Relaxed structures from a DFT study of a Si dangling bond (backed by one Ge, one O and one Si) near the interface of HfO2/SiO2 on Si0.5Ge0.5(001) strained to Si

They can include metastable forms and reference structures, such as a clean host or a free molecule. Learned potentials proposed many of the starting structures, and made any amorphous part.

A reaction's end (Ge40H5Hf33O130Si82, charge +1), relaxed in r2SCAN:
290
Lattice="10.8885 0 0 0 10.8885 0 1.0953 -0.3708 38.3968" pbc="T T T"
O 2.855 2.716 0.013
O 8.32 8.128 0.049
Si 3.811 9.633 0.009
Si 9.482 9.267 0.121
Si 4.041 3.833 0.15
Si 1.559 1.766 0.27
Si 7.299 6.907 0.314
Si 1.983 7.014 0.251
Si 7.486 1.79 0.409
Si 9.119 3.601 0.418
H 5.226 9.273 0.604
Si 0.218 8.1 1.426
Si 2.754 0.125 1.529
Si 5.656 2.739 1.533
Si 8.5 0.038 1.556
Si 3.002 5.431 1.574
Ge 0.056 2.809 1.686
Si 8.346 5.378 1.701
Ge 5.792 8.039 1.739
Si 4.269 1.371 2.905
Si 9.788 6.782 2.942
Ge 1.517 9.498 2.906
Ge 1.546 4.171 3.007
Ge 7.087 9.629 3.007
Ge 9.745 1.321 3.116
Ge 6.921 4.082 3.064
Ge 4.225 6.8 3.06
Si 2.922 2.722 4.315
Si 8.428 8.149 4.334
Si 5.584 0.023 4.364
Si 8.351 2.734 4.429
Si 0.178 5.483 4.429
Si 2.9 8.235 4.393
Ge 0.25 -0.043 4.466
Ge 5.641 5.482 4.507
Ge 1.618 1.404 5.822
Ge 6.978 1.361 5.779
Ge 4.184 4.084 5.808
Si 9.719 4.093 5.803
Ge 1.563 6.841 5.789
Ge 7.07 6.874 5.841
Si 4.278 9.549 5.795
Ge 9.692 9.507 5.824
Si 2.954 0.016 7.21
Si 8.352 0.024 7.191
Ge 5.617 2.741 7.202
Si 11.059 2.731 7.198
Si 8.395 5.443 7.214
Si 2.902 5.496 7.212
Si 5.62 8.196 7.208
Ge 11.079 8.162 7.248
Ge 4.266 1.383 8.648
Si 9.7 1.364 8.582
Ge 1.553 4.111 8.587
Ge 7 4.112 8.621
Si 4.278 6.812 8.597
Ge 7.022 9.544 8.602
Ge 1.577 9.562 8.627
Ge 9.694 6.803 8.666
Ge 5.678 0.029 10.05
Si 11.007 -0.012 9.981
Si 8.348 2.698 9.986
Si 2.945 2.812 10.008
Si 5.6 5.456 10.01
Si 2.954 8.173 9.991
Si 8.357 8.201 10.049
Ge 11.082 5.437 10.074
Ge 1.549 1.376 11.252
Ge 9.626 4.068 11.424
Ge 6.974 6.811 11.407
Ge 1.595 6.857 11.436
Ge 4.305 9.518 11.424
Ge 7.04 1.394 11.512
Si 4.301 4.12 11.46
Si 9.688 9.545 11.457
Si 2.928 0.09 12.656
Ge 11.048 2.643 12.721
Si 2.977 5.515 12.832
Si 8.304 5.468 12.832
Si 11.06 8.191 12.813
Si 8.339 -0.048 12.926
Si 5.626 2.75 12.889
Ge 5.672 8.176 12.924
Ge 1.554 4.079 14.026
Ge 1.62 9.612 14.046
Si 4.247 1.316 14.165
Si 9.697 6.823 14.174
Ge 9.746 1.289 14.267
Ge 6.967 4.124 14.327
Ge 4.208 6.882 14.386
Ge 7.034 9.527 14.49
Si 2.641 2.514 15.381
Si 10.902 5.225 15.362
Si 0.545 0.191 15.526
Si 8.704 2.978 15.507
Si 3.266 8.793 15.541
Si 5.056 10.444 15.529
Si 5.84 5.773 15.665
Si 8.263 7.834 15.777
O 1.568 1.401 15.919
O 9.819 4.109 15.952
O 7.055 6.782 16.074
H 0.768 5.876 16.453
O 3.099 3.306 16.721
O 8.171 2.208 16.838
H 5.298 0.04 16.918
O 11.21 10.269 16.931
O 2.496 8.68 17.008
O 5.121 5.427 17.077
O 8.954 8.065 17.252
Si 1.297 9.366 17.888
O 6.497 3.57 18.23
Si 7.873 2.725 18.346
Si 2.614 3.366 18.271
O 10.054 5.898 18.317
O 1.09 3.968 18.371
Si 5.324 4.654 18.474
Si 9.811 7.487 18.52
O 11.247 8.232 18.553
O 9.254 3.46 18.819
O 2.697 1.879 18.873
O 3.838 4.197 18.965
Si 10.532 4.481 18.97
O 1.983 10.249 19.052
O 7.458 1.507 19.294
O 5.949 5.585 19.638
Si 2.093 0.764 19.86
O 9.021 7.738 19.942
O 0.596 1.295 20.22
O 6.691 10.074 20.305
O 10.765 4.728 20.538
Si 7.556 0.549 20.58
O 9.155 0.268 20.749
Si 6.412 5.191 21.144
O 2.966 0.597 21.202
Si 10.412 1.041 21.378
O 7.861 4.534 21.393
Si 9.224 7.995 21.539
Hf 6.026 8.806 21.64
O 5.316 4.152 21.773
O 6.412 6.664 21.844
O 10.401 8.953 21.888
O 7.107 1.212 21.974
O 3.288 5.759 21.988
Hf 9.748 4.471 22.148
O 10.052 2.423 22.225
O 4.175 8.236 22.21
O 9.349 6.585 22.394
O 7.889 8.578 22.373
O 2.876 3.148 22.499
Si 3.918 4.367 22.523
O 1.577 7.695 22.472
O 11.06 0.282 22.658
Si 3.042 7.186 22.694
O 5.418 10.283 22.901
Hf 3.175 1.039 23.118
Hf 0.717 9.234 23.438
O 11.319 4.821 23.466
O 2.607 9.959 23.61
Hf 7.612 6.644 23.657
Hf 6.605 0.854 23.861
O 4.93 1.965 23.91
O 1.612 1.815 24.058
O 6.498 5.015 24.145
O 3.867 4.604 24.18
Hf 10.458 1.542 24.278
O 8.432 1.988 24.331
O 8.887 4.87 24.27
O 3.373 7.209 24.37
O 5.908 7.622 24.365
Hf 4.463 9.196 24.446
Hf 1.871 3.831 24.494
O 11.489 7.831 24.978
Hf 10.458 6.035 25.055
O 8.76 7.459 25.11
O 10.659 10.604 25.055
O 6.244 10.151 25.216
Hf 7.532 3.612 25.334
Hf 5.067 5.93 25.307
O 3.739 0.343 25.378
O 11.022 3.079 25.579
O 1.406 5.483 25.79
O 6.607 1.675 25.873
Hf 4.568 2.207 26.043
O 2.74 3.013 26.222
O 5.615 4.017 26.257
Hf 2.18 7.321 26.327
O 3.74 8.777 26.35
O 6.726 6.276 26.648
O 3.786 6.029 26.833
O 8.628 9.771 26.845
O 9.814 5.995 26.93
Hf 6.845 -0.243 27.077
Hf 8.324 7.589 27.102
Hf 10.547 10.424 27.104
O 1.478 0.779 27.173
O 8.021 3.758 27.23
O 1.304 9.122 27.189
Hf 3.045 10.479 27.219
O 9.949 1.456 27.353
Hf 0.962 2.719 27.471
O 4.713 0.894 27.676
O 6.521 8.816 27.878
Hf 6.532 4.917 28.21
O 9.998 7.944 28.343
O 1.961 6.902 28.392
O 7.289 1.132 28.516
O 10.414 3.913 28.527
O 2.263 3.793 28.642
Hf 8.899 2.496 28.694
O 4.926 3.667 28.778
Hf 3.399 5.475 28.809
O 8.048 6.169 28.871
Hf 9.979 5.856 29.065
O 5.246 6.388 29.171
O 2.795 9.716 29.183
O 10.644 10.335 29.195
Hf 0.857 8.514 29.293
Hf 5.62 1.88 29.519
O 0.949 1.867 29.675
O 7.318 3.466 29.726
Hf 5.794 8.325 29.703
O 5.43 10.477 29.979
O 3.754 1.504 30.226
O 11.088 6.941 30.441
Hf 2.384 2.969 30.516
O 9.297 1.879 30.596
O 2.93 5.119 30.704
O 7.409 8.201 30.688
Hf 3.627 10.358 30.832
Hf 10.921 0.491 30.9
O 9.556 4.662 31.062
O 4.428 8.463 31.211
O 0.95 9.362 31.207
O 5.875 2.501 31.564
Hf 7.951 3.239 31.707
O 1.97 0.857 31.93
O 1.082 3.689 31.971
Si 10.6 4.5 32.272
Si 7.733 8.408 32.255
O 3.525 3.383 32.394
O 7.104 4.924 32.405
Hf 11.184 7.865 32.445
O 9.193 7.849 32.538
O 9.905 0.09 32.599
O 2.414 7.213 32.587
O 7.479 9.955 32.627
Si 4.855 2.602 32.834
Hf 2.532 5.184 32.768
O 11.254 5.81 32.945
O 7.83 1.71 32.963
O 3.246 9.839 33.021
O 6.525 7.592 33.076
Si 8.43 0.246 33.233
O 4.284 1.127 33.231
Si 2.775 0.474 33.309
O 4.749 5.945 33.266
Hf 4.083 7.953 33.26
O 9.79 3.571 33.374
Si 6.398 5.94 33.405
O 5.458 3.326 34.173
O 11.231 8.712 34.252
O 1.951 0.766 34.636
O 2.467 5.203 34.742
O 7.206 5.845 34.829
O 8.283 0.058 34.863
Si 10.005 3.424 35.026
O 3.451 7.633 35.148
O 11.528 2.875 35.392
O 8.812 2.507 35.592
O 9.674 4.908 35.567
O 9.291 7.464 35.582
Si 1.974 1.949 35.748
O 3.503 2.54 35.668
Si 5.129 2.796 35.689
Si 2.477 6.461 35.747
Si 10.793 8.133 35.678
O 6.211 1.566 35.837
Si 8.524 6.049 35.759
Si 7.825 1.239 35.859
O 11.859 6.982 36.073
O 10.849 9.218 36.931
O 5.463 3.787 36.954
H 5.32 9.756 37.071
O 1.873 1.254 37.218
O 2.916 5.898 37.219
O 7.926 5.941 37.281
O 8.14 0.762 37.371
H 10.703 3.68 37.5
O 4.152 7.848 38.31

A reaction's end (Ge40H5Hf33O130Si82, charge +1), relaxed in r2SCAN:
290
Lattice="10.8885 0 0 0 10.8885 0 1.0953 -0.3708 38.3968" pbc="T T T"
O 2.862 2.728 0.007
Si 4.262 9.126 0.02
Si 4.036 3.863 0.149
O 8.298 8.125 0.059
Si 9.45 9.271 0.125
Si 1.563 1.788 0.25
Si 7.261 6.914 0.343
Si 1.934 7.038 0.255
Si 7.479 1.797 0.41
Si 9.128 3.593 0.421
H 3.87 10.575 0.6
Si 0.169 8.088 1.432
Si 5.65 2.759 1.534
Si 8.476 0.041 1.558
Si 2.707 0.212 1.64
Si 3.011 5.475 1.573
Ge 5.662 8.114 1.596
Ge 0.061 2.797 1.704
Si 8.341 5.375 1.683
Ge 1.538 9.445 2.89
Ge 7.019 9.618 2.947
Si 4.271 1.427 2.958
Ge 1.544 4.201 2.995
Si 9.754 6.78 2.953
Ge 9.744 1.297 3.116
Ge 6.938 4.078 3.069
Ge 4.289 6.792 3.061
Si 2.904 2.766 4.341
Si 8.376 8.166 4.302
Si 5.582 0.021 4.363
Si 8.36 2.723 4.43
Si 0.164 5.492 4.428
Si 2.932 8.204 4.39
Ge 5.647 5.465 4.514
Ge 0.272 10.837 4.455
Ge 1.619 1.405 5.824
Ge 6.984 1.351 5.777
Ge 4.201 4.089 5.831
Si 9.721 4.089 5.803
Ge 1.568 6.835 5.785
Ge 7.067 6.873 5.838
Si 4.275 9.549 5.795
Ge 9.685 9.487 5.794
Si 2.955 0.015 7.212
Si 8.365 0.016 7.18
Ge 5.622 2.725 7.208
Si 11.057 2.728 7.201
Si 8.396 5.444 7.209
Si 2.906 5.499 7.219
Si 5.62 8.193 7.206
Ge 11.074 8.156 7.234
Si 9.699 1.36 8.581
Ge 1.558 4.106 8.586
Ge 7.002 4.111 8.616
Si 4.278 6.817 8.601
Ge 7.031 9.538 8.594
Ge 1.569 9.559 8.618
Ge 4.271 1.374 8.653
Ge 9.699 6.796 8.664
Ge 5.687 0.021 10.048
Si 11.007 -0.015 9.979
Si 8.348 2.698 9.983
Si 2.95 2.807 10.008
Si 5.602 5.454 10.008
Si 2.95 8.176 9.989
Si 8.362 8.195 10.046
Ge 11.086 5.433 10.072
Ge 1.552 1.372 11.25
Ge 9.629 4.064 11.422
Ge 6.978 6.807 11.404
Ge 1.597 6.855 11.435
Ge 4.308 9.516 11.422
Ge 7.042 1.392 11.51
Si 4.304 4.117 11.46
Si 9.69 9.542 11.455
Si 2.932 0.088 12.655
Ge 11.051 2.639 12.719
Si 2.98 5.513 12.83
Si 8.308 5.465 12.83
Si 11.062 8.189 12.812
Si 8.342 -0.05 12.924
Si 5.629 2.748 12.888
Ge 5.674 8.172 12.922
Ge 1.556 4.077 14.023
Ge 1.623 9.61 14.044
Si 4.25 1.315 14.165
Si 9.7 6.821 14.173
Ge 9.748 1.286 14.266
Ge 6.971 4.121 14.325
Ge 4.21 6.878 14.385
Ge 7.036 9.524 14.487
Si 2.643 2.513 15.379
Si 10.906 5.223 15.36
Si 0.549 0.189 15.523
Si 8.707 2.976 15.505
Si 3.269 8.791 15.539
Si 5.058 10.441 15.527
Si 5.843 5.77 15.663
Si 8.265 7.832 15.776
O 1.57 1.4 15.917
O 9.823 4.106 15.951
O 7.057 6.78 16.073
H 0.772 5.873 16.452
O 3.1 3.307 16.72
O 8.173 2.207 16.836
H 5.301 0.036 16.916
O 11.213 10.267 16.929
O 2.499 8.678 17.007
O 5.124 5.424 17.075
O 8.955 8.065 17.25
Si 1.3 9.365 17.886
O 6.496 3.564 18.23
Si 7.875 2.723 18.344
Si 2.614 3.366 18.268
O 10.054 5.898 18.314
O 1.09 3.968 18.37
Si 5.325 4.651 18.473
Si 9.813 7.487 18.518
O 11.249 8.231 18.55
O 9.254 3.46 18.817
O 2.696 1.878 18.87
O 3.838 4.197 18.964
Si 10.532 4.481 18.967
O 1.985 10.248 19.05
O 7.463 1.502 19.291
O 5.951 5.582 19.637
Si 2.094 0.763 19.858
O 9.025 7.738 19.941
O 0.595 1.292 20.218
O 6.692 10.073 20.305
O 10.765 4.728 20.536
Si 7.557 0.548 20.579
O 9.156 0.266 20.752
Si 6.413 5.19 21.143
O 2.967 0.598 21.2
Si 10.414 1.041 21.378
O 7.861 4.534 21.394
Si 9.226 7.995 21.538
Hf 6.027 8.805 21.64
O 5.316 4.152 21.773
O 6.412 6.664 21.842
O 10.402 8.954 21.889
O 7.106 1.213 21.972
O 3.289 5.76 21.989
Hf 9.749 4.472 22.147
O 10.054 2.423 22.224
O 4.176 8.237 22.211
O 9.35 6.585 22.393
O 7.889 8.578 22.371
O 2.876 3.149 22.499
Si 3.919 4.367 22.523
O 1.578 7.696 22.474
O 11.063 0.283 22.658
Si 3.043 7.186 22.695
O 5.42 10.284 22.901
Hf 3.175 1.04 23.116
Hf 0.719 9.235 23.439
O 11.32 4.821 23.466
O 2.608 9.961 23.61
Hf 7.613 6.644 23.656
Hf 6.606 0.856 23.859
O 4.93 1.965 23.909
O 1.613 1.817 24.058
O 6.499 5.016 24.146
O 3.868 4.604 24.181
Hf 10.459 1.544 24.278
O 8.433 1.989 24.331
O 8.888 4.871 24.27
O 3.374 7.21 24.371
O 5.909 7.623 24.364
Hf 4.465 9.197 24.446
Hf 1.872 3.832 24.495
O 11.49 7.833 24.98
Hf 10.459 6.037 25.054
O 8.761 7.46 25.109
O 10.661 10.606 25.056
O 6.245 10.153 25.216
Hf 7.532 3.613 25.334
Hf 5.067 5.931 25.308
O 3.741 0.344 25.379
O 11.023 3.08 25.58
O 1.406 5.484 25.791
O 6.607 1.677 25.872
Hf 4.569 2.208 26.042
O 2.741 3.015 26.224
O 5.616 4.019 26.258
Hf 2.181 7.322 26.33
O 3.74 8.778 26.351
O 6.727 6.279 26.648
O 3.786 6.03 26.834
O 8.63 9.774 26.845
O 9.815 5.998 26.93
Hf 6.847 -0.24 27.076
Hf 8.326 7.591 27.102
Hf 10.549 10.426 27.106
O 1.48 0.782 27.175
O 8.022 3.76 27.231
O 1.305 9.124 27.19
Hf 3.046 10.48 27.22
O 9.95 1.458 27.356
Hf 0.963 2.721 27.472
O 4.713 0.899 27.677
O 6.523 8.819 27.877
Hf 6.533 4.92 28.21
O 9.999 7.947 28.344
O 1.961 6.903 28.394
O 7.29 1.136 28.515
O 10.415 3.916 28.528
O 2.263 3.794 28.645
Hf 8.9 2.499 28.696
O 4.926 3.672 28.779
Hf 3.401 5.476 28.812
O 8.049 6.172 28.871
Hf 9.981 5.859 29.067
O 5.247 6.391 29.171
O 2.795 9.719 29.185
O 10.644 10.337 29.197
Hf 0.858 8.516 29.295
Hf 5.621 1.885 29.519
O 0.948 1.87 29.678
O 7.319 3.47 29.727
Hf 5.796 8.328 29.702
O 5.432 10.48 29.978
O 3.755 1.508 30.227
O 11.088 6.944 30.444
Hf 2.382 2.971 30.52
O 9.296 1.882 30.598
O 2.93 5.12 30.707
O 7.409 8.201 30.69
Hf 3.629 10.362 30.831
Hf 10.92 0.493 30.903
O 9.557 4.667 31.063
O 4.43 8.466 31.208
O 0.947 9.366 31.21
O 5.875 2.507 31.564
Hf 7.951 3.243 31.708
O 1.971 0.862 31.93
O 1.081 3.693 31.976
Si 10.6 4.505 32.275
Si 7.734 8.411 32.256
O 3.524 3.385 32.399
O 7.107 4.929 32.409
Hf 11.184 7.869 32.45
O 9.193 7.854 32.54
O 9.904 0.095 32.604
O 2.415 7.217 32.588
O 7.478 9.959 32.625
Si 4.855 2.607 32.834
Hf 2.532 5.188 32.771
O 11.254 5.814 32.949
O 7.829 1.715 32.964
O 3.248 9.843 33.018
O 6.525 7.597 33.08
Si 8.427 0.25 33.234
O 4.286 1.13 33.233
Si 2.777 0.477 33.308
O 4.751 5.947 33.265
Hf 4.087 7.956 33.255
O 9.785 3.58 33.377
Si 6.399 5.944 33.409
O 5.46 3.329 34.173
O 11.229 8.71 34.26
O 1.953 0.77 34.635
O 2.47 5.211 34.746
O 7.203 5.849 34.836
O 8.272 0.06 34.864
Si 10 3.429 35.028
O 3.464 7.637 35.146
O 11.526 2.882 35.385
O 8.812 2.505 35.592
O 9.667 4.907 35.583
O 9.292 7.459 35.588
Si 1.973 1.959 35.738
O 3.501 2.55 35.667
Si 5.129 2.805 35.69
Si 2.486 6.472 35.748
Si 10.791 8.132 35.686
O 6.207 1.573 35.845
Si 8.517 6.049 35.776
Si 7.82 1.241 35.862
O 11.869 6.99 36.084
O 10.833 9.218 36.938
O 5.461 3.802 36.95
H 5.843 9.248 37.107
O 1.87 1.266 37.213
O 2.94 5.913 37.221
O 7.91 5.949 37.291
O 8.136 0.764 37.373
H 10.727 3.655 37.502
O 3.938 8.015 38.304

A reaction's end (Ge40H5Hf33O130Si82, charge +1), relaxed in HSE06:
290
Lattice="10.8885 0 0 0 10.8885 0 1.0953 -0.3708 38.3968" pbc="T T T"
O 2.861 2.7 0.033
Si 3.823 9.619 0.033
O 8.318 8.126 0.073
Si 9.482 9.259 0.13
Si 4.04 3.819 0.161
Si 1.568 1.749 0.278
Si 7.301 6.902 0.324
Si 1.982 7.01 0.256
Si 7.481 1.784 0.423
Si 9.113 3.587 0.436
H 5.241 9.262 0.621
Si 0.217 8.093 1.432
Si 2.762 0.118 1.542
Si 5.654 2.732 1.545
Si 8.498 0.029 1.56
Si 2.994 5.419 1.572
Ge 0.056 2.794 1.689
Si 8.348 5.371 1.705
Ge 5.791 8.027 1.754
Si 4.269 1.367 2.915
Si 9.788 6.775 2.944
Ge 1.514 9.494 2.91
Ge 1.541 4.164 3.009
Ge 7.086 9.627 3.015
Ge 9.74 1.311 3.12
Ge 6.919 4.081 3.069
Ge 4.21 6.789 3.063
Si 2.92 2.718 4.317
Si 8.428 8.143 4.333
Si 5.581 0.018 4.368
Si 8.35 2.731 4.428
Si 0.173 5.476 4.43
Si 2.896 8.233 4.396
Ge 5.636 5.48 4.509
Ge 0.247 10.839 4.47
Ge 1.616 1.399 5.824
Ge 6.977 1.356 5.778
Ge 4.181 4.079 5.809
Si 9.717 4.087 5.803
Ge 1.56 6.834 5.789
Ge 7.069 6.87 5.842
Si 4.276 9.543 5.796
Ge 9.69 9.499 5.827
Si 2.954 0.011 7.209
Si 8.351 0.02 7.188
Ge 5.615 2.736 7.199
Si 11.056 2.727 7.197
Si 8.394 5.437 7.211
Si 2.901 5.493 7.211
Si 5.618 8.192 7.206
Ge 11.078 8.155 7.248
Ge 4.265 1.379 8.647
Si 9.698 1.36 8.578
Ge 1.55 4.107 8.583
Ge 6.998 4.107 8.618
Si 4.276 6.809 8.593
Ge 7.021 9.541 8.598
Ge 1.576 9.558 8.625
Ge 9.692 6.797 8.666
Ge 5.678 0.026 10.047
Si 11.003 -0.016 9.973
Si 8.347 2.693 9.98
Si 2.943 2.811 10.003
Si 5.597 5.453 10.002
Si 2.956 8.17 9.986
Si 8.356 8.198 10.044
Ge 11.082 5.433 10.071
Ge 1.546 1.373 11.243
Ge 9.624 4.065 11.42
Ge 6.97 6.81 11.397
Ge 1.595 6.855 11.432
Ge 4.305 9.515 11.421
Si 9.687 9.543 11.449
Ge 7.039 1.391 11.509
Si 4.299 4.119 11.453
Si 2.928 0.09 12.646
Ge 11.045 2.636 12.714
Si 2.981 5.515 12.824
Si 8.302 5.47 12.819
Si 11.056 8.19 12.803
Si 8.339 -0.054 12.918
Si 5.62 2.749 12.879
Ge 5.673 8.173 12.919
Ge 1.554 4.078 14.011
Ge 1.619 9.61 14.033
Si 4.244 1.315 14.155
Si 9.692 6.824 14.161
Ge 9.743 1.283 14.261
Ge 6.963 4.127 14.308
Ge 4.21 6.881 14.383
Ge 7.035 9.521 14.481
Si 10.894 5.223 15.341
Si 2.638 2.513 15.37
Si 0.549 0.19 15.514
Si 8.696 2.98 15.489
Si 3.269 8.796 15.526
Si 5.057 10.442 15.51
Si 5.848 5.773 15.659
Si 8.264 7.832 15.772
O 1.566 1.402 15.897
O 9.809 4.11 15.921
O 7.059 6.781 16.066
H 0.752 5.868 16.44
O 3.086 3.304 16.713
O 8.155 2.223 16.822
H 5.299 0.035 16.899
O 11.221 10.273 16.92
O 2.506 8.689 16.996
O 5.14 5.411 17.07
O 8.959 8.064 17.243
Si 1.308 9.373 17.874
O 6.485 3.549 18.25
Si 7.873 2.725 18.335
Si 2.605 3.372 18.259
O 10.066 5.91 18.316
O 1.087 3.979 18.366
Si 5.323 4.645 18.47
Si 9.822 7.497 18.51
O 11.256 8.241 18.534
O 9.247 3.476 18.793
O 2.681 1.89 18.868
O 3.832 4.2 18.948
Si 10.528 4.488 18.961
O 1.991 10.254 19.038
O 7.489 1.496 19.278
O 5.944 5.576 19.636
Si 2.088 0.767 19.849
O 9.042 7.752 19.935
O 0.586 1.277 20.214
O 6.69 10.078 20.292
O 10.747 4.715 20.53
Si 7.556 0.547 20.57
O 9.151 0.261 20.762
Si 6.401 5.191 21.143
O 2.961 0.612 21.189
Si 10.41 1.036 21.377
O 7.845 4.538 21.406
Si 9.223 7.992 21.535
Hf 6.022 8.803 21.62
O 5.301 4.162 21.774
O 6.397 6.664 21.837
O 10.388 8.947 21.92
O 7.097 1.212 21.957
O 3.278 5.771 21.997
Hf 9.737 4.471 22.145
O 10.052 2.418 22.22
O 4.178 8.241 22.211
O 9.339 6.579 22.381
O 7.879 8.564 22.353
O 2.869 3.164 22.506
Si 3.909 4.38 22.528
O 1.584 7.714 22.473
O 11.061 0.284 22.656
Si 3.043 7.199 22.698
O 5.441 10.267 22.899
Hf 3.158 1.05 23.105
Hf 0.722 9.243 23.445
O 11.299 4.816 23.47
Hf 7.603 6.645 23.648
O 2.617 9.972 23.603
Hf 6.602 0.859 23.846
O 4.914 1.949 23.898
O 1.603 1.83 24.046
O 3.863 4.612 24.182
O 6.494 5.021 24.154
Hf 10.456 1.553 24.27
O 8.426 1.996 24.326
O 8.877 4.877 24.265
O 3.373 7.222 24.37
O 5.906 7.619 24.372
Hf 4.468 9.202 24.445
Hf 1.864 3.841 24.498
Hf 10.449 6.043 25.049
O 11.486 7.839 24.98
O 8.754 7.451 25.104
O 10.661 10.622 25.055
O 6.241 10.166 25.216
Hf 7.524 3.619 25.338
Hf 5.066 5.931 25.315
O 3.732 0.346 25.389
O 11.023 3.077 25.581
O 1.398 5.495 25.779
O 6.596 1.688 25.852
Hf 4.56 2.204 26.028
O 2.734 3.017 26.216
O 5.609 4.02 26.262
Hf 2.178 7.328 26.329
O 3.73 8.786 26.346
O 6.722 6.279 26.656
O 3.777 6.039 26.835
O 8.634 9.775 26.842
O 9.808 6.004 26.927
Hf 6.853 -0.236 27.072
Hf 8.325 7.589 27.1
Hf 10.552 10.438 27.105
O 1.479 0.783 27.183
O 8.009 3.761 27.237
O 1.303 9.13 27.194
Hf 3.044 10.483 27.226
O 9.953 1.465 27.366
Hf 0.959 2.721 27.474
O 4.711 0.913 27.672
O 6.532 8.831 27.883
Hf 6.532 4.926 28.218
O 9.999 7.938 28.343
O 1.957 6.905 28.389
O 7.282 1.145 28.506
O 10.409 3.919 28.527
O 2.262 3.794 28.645
Hf 8.894 2.505 28.697
O 4.928 3.688 28.798
Hf 3.399 5.478 28.811
O 8.05 6.176 28.87
Hf 9.981 5.865 29.06
O 5.239 6.405 29.17
O 2.795 9.718 29.191
O 10.646 10.334 29.191
Hf 0.855 8.518 29.291
Hf 5.617 1.888 29.517
O 0.947 1.873 29.69
O 7.317 3.467 29.734
Hf 5.798 8.339 29.706
O 5.424 10.483 29.968
O 3.756 1.51 30.23
O 11.084 6.945 30.44
Hf 2.384 2.975 30.519
O 9.286 1.872 30.592
O 2.918 5.117 30.702
O 7.407 8.22 30.698
Hf 3.629 10.368 30.835
Hf 10.915 0.49 30.899
O 9.564 4.643 31.087
O 4.441 8.483 31.22
O 0.934 9.362 31.205
O 5.882 2.492 31.573
Hf 7.952 3.237 31.712
O 1.972 0.848 31.931
O 1.096 3.689 31.987
Si 10.613 4.491 32.291
Si 7.742 8.415 32.26
O 3.539 3.395 32.386
O 7.108 4.919 32.423
Hf 11.186 7.863 32.446
O 9.198 7.855 32.533
O 9.908 0.097 32.601
O 2.426 7.218 32.589
O 7.49 9.958 32.646
Si 4.856 2.602 32.835
Hf 2.541 5.19 32.769
O 11.268 5.81 32.94
O 7.846 1.714 32.972
O 3.253 9.845 33.023
O 6.539 7.594 33.08
Si 8.441 0.25 33.242
O 4.275 1.133 33.229
Si 2.773 0.474 33.312
O 4.766 5.958 33.275
Hf 4.093 7.958 33.262
O 9.82 3.571 33.405
Si 6.412 5.946 33.414
O 5.45 3.315 34.181
O 11.224 8.703 34.258
O 1.952 0.77 34.637
O 2.478 5.22 34.742
O 7.22 5.853 34.836
O 8.295 0.062 34.871
Si 10.021 3.42 35.053
O 3.467 7.644 35.151
O 11.54 2.87 35.427
O 8.831 2.498 35.607
O 9.673 4.898 35.596
O 9.305 7.452 35.598
O 3.51 2.522 35.684
Si 5.133 2.783 35.696
Si 2.494 6.475 35.746
Si 10.801 8.13 35.686
O 6.224 1.563 35.836
Si 1.983 1.936 35.763
Si 8.53 6.045 35.774
Si 7.836 1.238 35.868
O 11.879 6.993 36.078
O 10.849 9.208 36.944
O 5.465 3.765 36.967
H 5.344 9.732 37.096
O 1.891 1.228 37.226
O 2.93 5.913 37.218
O 7.923 5.949 37.29
O 8.136 0.768 37.382
H 10.687 3.663 37.514
O 4.156 7.843 38.345
